Relaxed structures from a DFT study of interstitial Li at the 30° Shockley partial in Ge (Fd-3m)

They can include metastable forms and reference structures, such as a clean host or a free molecule. Learned potentials proposed many of the starting structures, and made any amorphous part.

The defect in the dipole's cell (Ge576Li, charge +1), relaxed in r2SCAN:
577
Lattice="21.4749 -19.7064 0.976 20.3655 19.7064 -0.8394 0 0 16.0607" pbc="T T T"
Ge 12.516 9.421 -0.338
Ge 28.771 10.257 -0.281
Ge 17.225 6.146 -0.163
Ge 26.492 6.966 -0.191
Ge 26.472 9.416 -0.199
Ge 14.856 10.233 -0.216
Ge 14.886 12.703 -0.191
Ge 21.939 2.862 -0.055
Ge 17.279 3.688 -0.095
Ge 24.241 3.69 -0.082
Ge 24.187 6.143 -0.137
Ge 19.547 6.96 -0.135
Ge 19.528 9.418 -0.15
Ge 21.847 10.235 -0.146
Ge 21.855 12.693 -0.115
Ge 17.225 13.515 -0.124
Ge 24.17 13.515 -0.143
Ge 24.206 15.971 -0.076
Ge 17.286 15.976 -0.045
Ge 19.625 16.809 -0.021
Ge 19.744 -0.415 0.086
Ge 15.199 0.406 0.072
Ge 22.042 0.407 0.062
Ge 12.934 -0.428 0.152
Ge 12.97 -2.899 0.286
Ge 26.88 -2.867 0.272
Ge 29.321 -6.951 0.424
Ge 10.748 -6.3 0.459
Ge 31.667 -6.12 0.521
Ge 10.741 -3.893 0.458
Ge 31.663 -3.622 0.476
Ge 8.411 -7.019 0.584
Ge 6.142 -2.894 0.702
Ge 34.06 -2.848 0.88
Ge 6.203 -0.408 0.878
Ge 3.947 0.429 0.976
Ge 41.298 -0.425 1.111
Ge 39.015 0.423 1.171
Ge 4.234 2.888 1.203
Ge 6.603 3.688 1.282
Ge 34.313 -0.377 1.366
Ge 6.648 6.155 1.368
Ge 34.567 3.777 1.493
Ge 34.587 6.216 1.539
Ge 8.997 6.939 1.579
Ge 11.347 10.265 1.639
Ge 32.261 3.016 1.717
Ge 13.713 6.137 1.746
Ge 29.957 7.016 1.672
Ge 29.944 9.455 1.695
Ge 9.6 -0.652 1.793
Ge 11.434 2.811 1.752
Ge 13.755 3.671 1.831
Ge 27.666 6.161 1.803
Ge 16.041 6.959 1.828
Ge 16.032 9.422 1.807
Ge 25.314 10.23 1.818
Ge 25.315 12.679 1.844
Ge 18.457 2.864 1.937
Ge 25.413 2.871 1.925
Ge 20.769 3.683 1.942
Ge 27.704 3.707 1.858
Ge 20.713 6.139 1.882
Ge 23.025 6.958 1.871
Ge 23.003 9.412 1.858
Ge 18.36 10.237 1.855
Ge 18.378 12.698 1.887
Ge 20.704 13.518 1.903
Ge 30.081 -0.389 2.033
Ge 25.546 0.416 2.02
Ge 20.755 15.977 1.978
Ge 23.077 16.808 1.957
Ge 16.286 -0.418 2.133
Ge 23.247 -0.417 2.059
Ge 11.749 0.384 2.132
Ge 18.585 0.41 2.091
Ge 18.768 -16.811 2.192
Ge 21.091 -15.983 2.172
Ge 21.14 -13.524 2.247
Ge 21.064 -3.689 2.208
Ge 16.421 -2.874 2.224
Ge 23.376 -2.871 2.214
Ge 16.53 -12.682 2.305
Ge 23.466 -12.707 2.263
Ge 16.526 -10.232 2.332
Ge 23.48 -10.245 2.295
Ge 18.838 -9.416 2.291
Ge 25.81 -9.433 2.343
Ge 18.812 -6.962 2.278
Ge 25.795 -6.969 2.322
Ge 14.173 -6.162 2.346
Ge 21.125 -6.145 2.267
Ge 14.128 -3.708 2.291
Ge 28.076 -3.684 2.321
Ge 28.126 -6.15 2.406
Ge 9.582 -3.008 2.433
Ge 30.4 -2.827 2.408
Ge 32.251 0.664 2.386
Ge 30.492 -10.281 2.51
Ge 11.897 -9.456 2.456
Ge 11.882 -7.018 2.479
Ge 32.846 -6.954 2.576
Ge 7.256 -6.215 2.611
Ge 7.277 -3.777 2.655
Ge 35.195 -6.169 2.78
Ge 7.578 0.376 2.802
Ge 35.246 -3.701 2.885
Ge 37.614 -2.895 2.947
Ge 2.832 -0.426 2.977
Ge 0.549 0.419 3.039
Ge 37.903 -0.438 3.172
Ge 35.654 0.419 3.308
Ge 7.801 2.824 3.271
Ge 35.701 2.906 3.451
Ge 10.176 6.081 3.624
Ge 33.431 7.018 3.567
Ge 10.173 3.584 3.685
Ge 31.098 3.894 3.693
Ge 31.094 6.3 3.691
Ge 12.511 6.938 3.725
Ge 12.516 9.422 3.679
Ge 28.789 10.24 3.733
Ge 26.504 6.971 3.821
Ge 26.479 9.422 3.814
Ge 14.853 10.24 3.801
Ge 14.877 12.713 3.831
Ge 14.949 2.855 3.883
Ge 28.868 2.905 3.863
Ge 17.271 3.68 3.923
Ge 24.25 3.687 3.932
Ge 17.218 6.14 3.853
Ge 24.199 6.142 3.876
Ge 19.541 6.957 3.881
Ge 19.526 9.416 3.865
Ge 21.846 10.236 3.869
Ge 21.861 12.695 3.898
Ge 17.217 13.518 3.898
Ge 24.18 13.516 3.869
Ge 24.227 15.975 3.934
Ge 28.898 0.436 4.014
Ge 21.948 2.864 3.959
Ge 17.27 15.979 3.983
Ge 19.608 16.809 4.001
Ge 19.793 -0.413 4.087
Ge 26.636 -0.415 4.076
Ge 15.074 0.403 4.121
Ge 22.09 0.41 4.064
Ge 22.221 -16.815 4.171
Ge 17.643 -15.974 4.226
Ge 24.561 -15.986 4.195
Ge 17.593 -3.693 4.232
Ge 24.556 -3.696 4.245
Ge 19.895 -2.868 4.204
Ge 12.766 -0.454 4.231
Ge 17.674 -13.517 4.293
Ge 24.62 -13.525 4.274
Ge 19.99 -12.698 4.265
Ge 26.96 -12.715 4.341
Ge 19.994 -10.24 4.296
Ge 15.369 -9.418 4.349
Ge 22.314 -9.425 4.299
Ge 15.345 -6.968 4.341
Ge 22.291 -6.967 4.284
Ge 24.613 -6.154 4.313
Ge 17.651 -6.147 4.287
Ge 12.971 -2.901 4.308
Ge 26.871 -2.863 4.288
Ge 13.069 -10.258 4.431
Ge 26.985 -10.245 4.366
Ge 29.332 -6.952 4.44
Ge 29.325 -9.435 4.488
Ge 10.7 -6.17 4.484
Ge 31.671 -6.1 4.539
Ge 10.683 -3.708 4.491
Ge 31.688 -3.606 4.482
Ge 8.407 -7.019 4.601
Ge 6.186 -2.924 4.708
Ge 6.4 -0.457 4.823
Ge 34.075 -2.86 4.885
Ge 4.099 0.409 4.941
Ge 32.314 0.638 4.958
Ge 41.23 -0.425 5.171
Ge 38.945 0.419 5.247
Ge 4.255 2.878 5.206
Ge 34.449 -0.429 5.268
Ge 6.617 3.679 5.277
Ge 6.657 6.149 5.372
Ge 34.587 3.786 5.482
Ge 34.593 6.222 5.549
Ge 32.292 2.999 5.6
Ge 9.003 6.938 5.589
Ge 29.953 7.021 5.739
Ge 29.944 9.458 5.737
Ge 11.346 10.268 5.656
Ge 11.403 2.793 5.782
Ge 13.702 6.125 5.766
Ge 27.661 6.164 5.826
Ge 16.034 6.951 5.843
Ge 16.029 9.417 5.819
Ge 25.313 10.226 5.833
Ge 30.263 -0.372 5.93
Ge 18.462 2.865 5.949
Ge 25.41 2.87 5.949
Ge 13.737 3.653 5.851
Ge 27.7 3.711 5.869
Ge 20.715 6.139 5.894
Ge 23.027 6.957 5.882
Ge 23.002 9.41 5.871
Ge 18.36 10.232 5.869
Ge 18.382 12.693 5.898
Ge 25.309 12.675 5.865
Ge 20.708 13.517 5.914
Ge 20.772 3.684 5.954
Ge 20.763 15.976 5.986
Ge 23.088 16.809 5.963
Ge 16.324 -0.42 6.098
Ge 23.222 -0.418 6.106
Ge 18.613 0.411 6.072
Ge 25.512 0.415 6.081
Ge 18.757 -16.814 6.219
Ge 21.082 -15.982 6.195
Ge 21.063 -3.69 6.226
Ge 16.426 -2.875 6.231
Ge 23.373 -2.872 6.231
Ge 21.135 -13.523 6.266
Ge 16.534 -12.678 6.315
Ge 23.461 -12.701 6.282
Ge 16.527 -10.229 6.346
Ge 23.48 -10.24 6.311
Ge 18.839 -9.415 6.309
Ge 18.81 -6.962 6.298
Ge 25.803 -6.961 6.336
Ge 21.123 -6.146 6.286
Ge 14.134 -3.712 6.312
Ge 28.098 -3.665 6.33
Ge 11.574 0.358 6.255
Ge 11.897 -9.46 6.443
Ge 25.812 -9.427 6.36
Ge 11.887 -7.024 6.442
Ge 14.179 -6.165 6.354
Ge 28.136 -6.137 6.415
Ge 30.432 -2.808 6.401
Ge 30.494 -10.282 6.524
Ge 32.839 -6.952 6.592
Ge 7.248 -6.221 6.632
Ge 9.549 -2.998 6.582
Ge 7.255 -3.785 6.703
Ge 35.184 -6.162 6.809
Ge 35.23 -3.693 6.908
Ge 2.899 -0.423 6.934
Ge 7.392 0.414 6.926
Ge 37.589 -2.886 6.975
Ge 0.613 0.419 7.009
Ge 37.747 -0.417 7.24
Ge 9.529 -0.646 7.256
Ge 7.765 2.847 7.305
Ge 35.449 0.455 7.364
Ge 35.659 2.921 7.475
Ge 10.167 6.085 7.643
Ge 33.434 7.018 7.581
Ge 10.154 3.591 7.707
Ge 31.154 3.706 7.692
Ge 31.141 6.17 7.697
Ge 12.506 6.938 7.742
Ge 12.516 9.422 7.692
Ge 28.772 10.257 7.749
Ge 26.492 6.967 7.838
Ge 26.472 9.416 7.831
Ge 14.855 10.234 7.815
Ge 14.884 12.703 7.839
Ge 29.063 0.453 7.946
Ge 14.964 2.854 7.895
Ge 28.867 2.9 7.871
Ge 17.279 3.688 7.935
Ge 24.242 3.689 7.947
Ge 17.225 6.146 7.866
Ge 24.187 6.143 7.893
Ge 19.547 6.96 7.895
Ge 19.527 9.418 7.88
Ge 21.847 10.235 7.884
Ge 21.855 12.693 7.915
Ge 17.223 13.516 7.906
Ge 24.17 13.515 7.887
Ge 21.94 2.862 7.975
Ge 17.285 15.977 7.986
Ge 24.206 15.971 7.954
Ge 19.624 16.809 8.009
Ge 19.744 -0.415 8.115
Ge 26.759 -0.412 8.059
Ge 15.199 0.406 8.102
Ge 22.043 0.407 8.091
Ge 22.236 -16.816 8.179
Ge 17.618 -15.978 8.247
Ge 24.575 -15.988 8.199
Ge 17.585 -3.691 8.249
Ge 19.887 -2.87 8.221
Ge 12.934 -0.428 8.183
Ge 17.663 -13.519 8.311
Ge 24.626 -13.527 8.282
Ge 19.982 -12.7 8.283
Ge 19.994 -10.242 8.311
Ge 22.314 -9.424 8.315
Ge 22.296 -6.964 8.299
Ge 17.64 -6.146 8.304
Ge 24.619 -6.149 8.326
Ge 24.563 -3.69 8.257
Ge 12.97 -2.899 8.316
Ge 26.885 -2.864 8.296
Ge 26.967 -12.723 8.35
Ge 26.987 -10.251 8.378
Ge 13.052 -10.241 8.448
Ge 15.362 -9.424 8.366
Ge 15.334 -6.974 8.359
Ge 29.324 -9.435 8.501
Ge 29.327 -6.951 8.454
Ge 10.748 -6.3 8.49
Ge 10.741 -3.893 8.489
Ge 31.67 -3.598 8.495
Ge 8.411 -7.019 8.614
Ge 31.663 -6.095 8.556
Ge 6.142 -2.894 8.732
Ge 34.04 -2.836 8.91
Ge 6.203 -0.408 8.908
Ge 3.947 0.429 9.006
Ge 41.295 -0.425 9.142
Ge 39.011 0.42 9.204
Ge 4.234 2.887 9.233
Ge 6.603 3.688 9.312
Ge 34.265 -0.389 9.379
Ge 6.648 6.155 9.398
Ge 34.565 3.775 9.526
Ge 34.586 6.213 9.57
Ge 8.997 6.939 9.609
Ge 32.261 3.007 9.748
Ge 29.957 7.016 9.701
Ge 29.944 9.455 9.725
Ge 11.347 10.267 9.67
Ge 9.6 -0.652 9.823
Ge 11.435 2.811 9.783
Ge 13.713 6.136 9.776
Ge 27.666 6.163 9.833
Ge 16.032 9.422 9.836
Ge 25.314 10.229 9.848
Ge 13.755 3.671 9.861
Ge 27.704 3.709 9.885
Ge 20.713 6.138 9.912
Ge 16.041 6.958 9.858
Ge 23.025 6.957 9.901
Ge 23.003 9.411 9.888
Ge 18.36 10.237 9.884
Ge 18.379 12.698 9.916
Ge 25.315 12.679 9.875
Ge 20.704 13.518 9.933
Ge 30.095 -0.4 10.034
Ge 25.546 0.414 10.044
Ge 18.457 2.864 9.967
Ge 25.414 2.87 9.955
Ge 20.769 3.682 9.971
Ge 20.756 15.976 10.008
Ge 23.078 16.808 9.987
Ge 23.248 -0.417 10.089
Ge 18.586 0.41 10.12
Ge 18.767 -16.813 10.223
Ge 21.09 -15.983 10.202
Ge 21.065 -3.689 10.238
Ge 23.377 -2.871 10.242
Ge 16.286 -0.418 10.163
Ge 11.749 0.384 10.163
Ge 21.139 -13.525 10.277
Ge 16.528 -12.683 10.336
Ge 23.466 -12.707 10.293
Ge 23.48 -10.246 10.325
Ge 18.837 -9.417 10.322
Ge 18.812 -6.963 10.309
Ge 21.125 -6.145 10.297
Ge 14.128 -3.708 10.321
Ge 28.08 -3.684 10.347
Ge 16.421 -2.874 10.254
Ge 16.526 -10.233 10.362
Ge 25.809 -9.433 10.373
Ge 25.795 -6.97 10.352
Ge 14.173 -6.162 10.376
Ge 28.124 -6.15 10.432
Ge 30.4 -2.826 10.424
Ge 32.239 0.644 10.368
Ge 30.493 -10.281 10.539
Ge 11.897 -9.456 10.486
Ge 11.882 -7.017 10.51
Ge 9.582 -3.008 10.463
Ge 32.845 -6.953 10.598
Ge 7.256 -6.215 10.641
Ge 7.277 -3.777 10.685
Ge 35.193 -6.168 10.812
Ge 7.578 0.376 10.832
Ge 35.244 -3.701 10.895
Ge 37.611 -2.896 10.977
Ge 2.833 -0.426 11.007
Ge 0.549 0.418 11.068
Ge 37.894 -0.437 11.205
Ge 35.638 0.407 11.301
Ge 7.801 2.824 11.301
Ge 35.701 2.892 11.479
Ge 33.431 7.018 11.596
Ge 10.172 3.584 11.716
Ge 31.1 3.894 11.72
Ge 10.176 6.08 11.653
Ge 31.094 6.3 11.721
Ge 12.517 9.421 11.707
Ge 12.512 6.937 11.755
Ge 26.478 9.422 11.845
Ge 14.854 10.238 11.831
Ge 28.789 10.24 11.763
Ge 14.949 2.855 11.914
Ge 28.868 2.912 11.892
Ge 17.218 6.14 11.883
Ge 24.198 6.143 11.906
Ge 19.541 6.957 11.911
Ge 26.504 6.972 11.851
Ge 19.526 9.416 11.894
Ge 21.846 10.236 11.899
Ge 14.879 12.71 11.857
Ge 21.862 12.695 11.928
Ge 17.218 13.517 11.927
Ge 24.18 13.516 11.9
Ge 28.881 0.442 11.983
Ge 21.948 2.864 11.989
Ge 17.271 3.68 11.953
Ge 24.25 3.687 11.96
Ge 17.272 15.978 12.009
Ge 24.227 15.974 11.964
Ge 19.609 16.808 12.031
Ge 19.793 -0.412 12.118
Ge 26.627 -0.417 12.108
Ge 22.091 0.41 12.094
Ge 22.222 -16.816 12.201
Ge 24.561 -15.986 12.225
Ge 19.895 -2.868 12.234
Ge 15.074 0.403 12.151
Ge 17.639 -15.976 12.256
Ge 17.673 -13.519 12.323
Ge 24.62 -13.525 12.304
Ge 19.989 -12.699 12.295
Ge 19.993 -10.241 12.326
Ge 22.313 -9.425 12.329
Ge 22.29 -6.967 12.315
Ge 24.612 -6.155 12.342
Ge 17.651 -6.147 12.317
Ge 17.593 -3.693 12.262
Ge 24.553 -3.697 12.274
Ge 12.971 -2.901 12.338
Ge 26.869 -2.865 12.31
Ge 12.766 -0.454 12.261
Ge 26.96 -12.715 12.371
Ge 26.984 -10.245 12.395
Ge 15.368 -9.418 12.379
Ge 15.345 -6.968 12.371
Ge 13.069 -10.258 12.462
Ge 29.325 -9.435 12.517
Ge 29.332 -6.952 12.466
Ge 10.7 -6.17 12.514
Ge 10.683 -3.708 12.521
Ge 31.692 -3.605 12.494
Ge 8.407 -7.019 12.631
Ge 31.671 -6.1 12.563
Ge 6.186 -2.924 12.738
Ge 34.08 -2.861 12.903
Ge 6.401 -0.457 12.854
Ge 32.306 0.646 12.944
Ge 4.099 0.409 12.971
Ge 41.232 -0.426 13.201
Ge 4.256 2.878 13.236
Ge 34.448 -0.425 13.285
Ge 38.948 0.419 13.272
Ge 6.617 3.679 13.307
Ge 6.657 6.149 13.402
Ge 34.587 3.782 13.506
Ge 32.29 2.998 13.63
Ge 34.593 6.22 13.578
Ge 9.003 6.937 13.619
Ge 11.347 10.265 13.685
Ge 11.403 2.793 13.813
Ge 13.702 6.124 13.796
Ge 29.953 7.022 13.768
Ge 16.029 9.416 13.85
Ge 29.944 9.459 13.768
Ge 30.218 -0.363 13.915
Ge 13.737 3.653 13.882
Ge 27.698 3.711 13.898
Ge 20.715 6.139 13.925
Ge 27.66 6.165 13.857
Ge 16.034 6.95 13.874
Ge 23.027 6.957 13.912
Ge 23.002 9.41 13.902
Ge 18.36 10.231 13.899
Ge 25.313 10.226 13.864
Ge 18.383 12.692 13.928
Ge 25.309 12.675 13.896
Ge 20.709 13.516 13.944
Ge 18.462 2.865 13.98
Ge 25.408 2.872 13.979
Ge 20.772 3.684 13.984
Ge 20.764 15.975 14.015
Ge 23.089 16.809 13.993
Ge 16.324 -0.42 14.128
Ge 23.22 -0.418 14.138
Ge 18.613 0.411 14.102
Ge 25.508 0.417 14.112
Ge 18.757 -16.814 14.247
Ge 21.083 -15.982 14.225
Ge 21.135 -13.523 14.296
Ge 16.534 -12.679 14.345
Ge 23.461 -12.701 14.312
Ge 23.48 -10.24 14.341
Ge 18.838 -9.416 14.339
Ge 18.81 -6.962 14.329
Ge 21.122 -6.146 14.316
Ge 14.134 -3.712 14.342
Ge 21.061 -3.69 14.256
Ge 16.426 -2.875 14.261
Ge 23.372 -2.872 14.26
Ge 11.574 0.358 14.286
Ge 16.527 -10.23 14.376
Ge 25.812 -9.427 14.39
Ge 25.801 -6.962 14.366
Ge 14.179 -6.165 14.384
Ge 28.135 -6.14 14.441
Ge 28.078 -3.669 14.361
Ge 30.416 -2.82 14.409
Ge 11.897 -9.46 14.473
Ge 11.887 -7.024 14.473
Ge 30.494 -10.282 14.553
Ge 32.845 -6.954 14.61
Ge 9.549 -2.998 14.612
Ge 7.248 -6.221 14.663
Ge 7.255 -3.785 14.734
Ge 35.189 -6.167 14.836
Ge 35.235 -3.697 14.925
Ge 37.594 -2.889 15.003
Ge 2.901 -0.423 14.965
Ge 0.615 0.419 15.038
Ge 7.392 0.414 14.956
Ge 9.529 -0.646 15.287
Ge 37.759 -0.421 15.266
Ge 7.765 2.847 15.335
Ge 35.463 0.46 15.379
Ge 35.661 2.927 15.502
Ge 33.435 7.018 15.61
Ge 10.154 3.591 15.737
Ge 31.155 3.709 15.719
Ge 10.167 6.085 15.673
Ge 31.141 6.173 15.728
Ge 12.506 6.937 15.772
Li 32.016 -0.755 15.936
Ge 14.964 2.854 15.925
Ge 28.866 2.906 15.902
Ge 29.049 0.455 15.979
Ge 26.747 -0.419 16.092
Ge 22.237 -16.815 16.209
Ge 24.575 -15.988 16.229
Ge 17.621 -15.977 16.275
Ge 17.663 -13.518 16.341
Ge 24.627 -13.526 16.312
Ge 19.983 -12.7 16.312
Ge 19.994 -10.242 16.342
Ge 22.314 -9.424 16.346
Ge 22.295 -6.965 16.329
Ge 17.639 -6.147 16.335
Ge 17.584 -3.691 16.279
Ge 24.557 -3.691 16.288
Ge 19.887 -2.87 16.251
Ge 26.968 -12.723 16.38
Ge 26.986 -10.251 16.409
Ge 15.362 -9.425 16.396
Ge 15.334 -6.974 16.389
Ge 24.619 -6.151 16.357
Ge 13.052 -10.241 16.478
Ge 29.325 -9.437 16.532
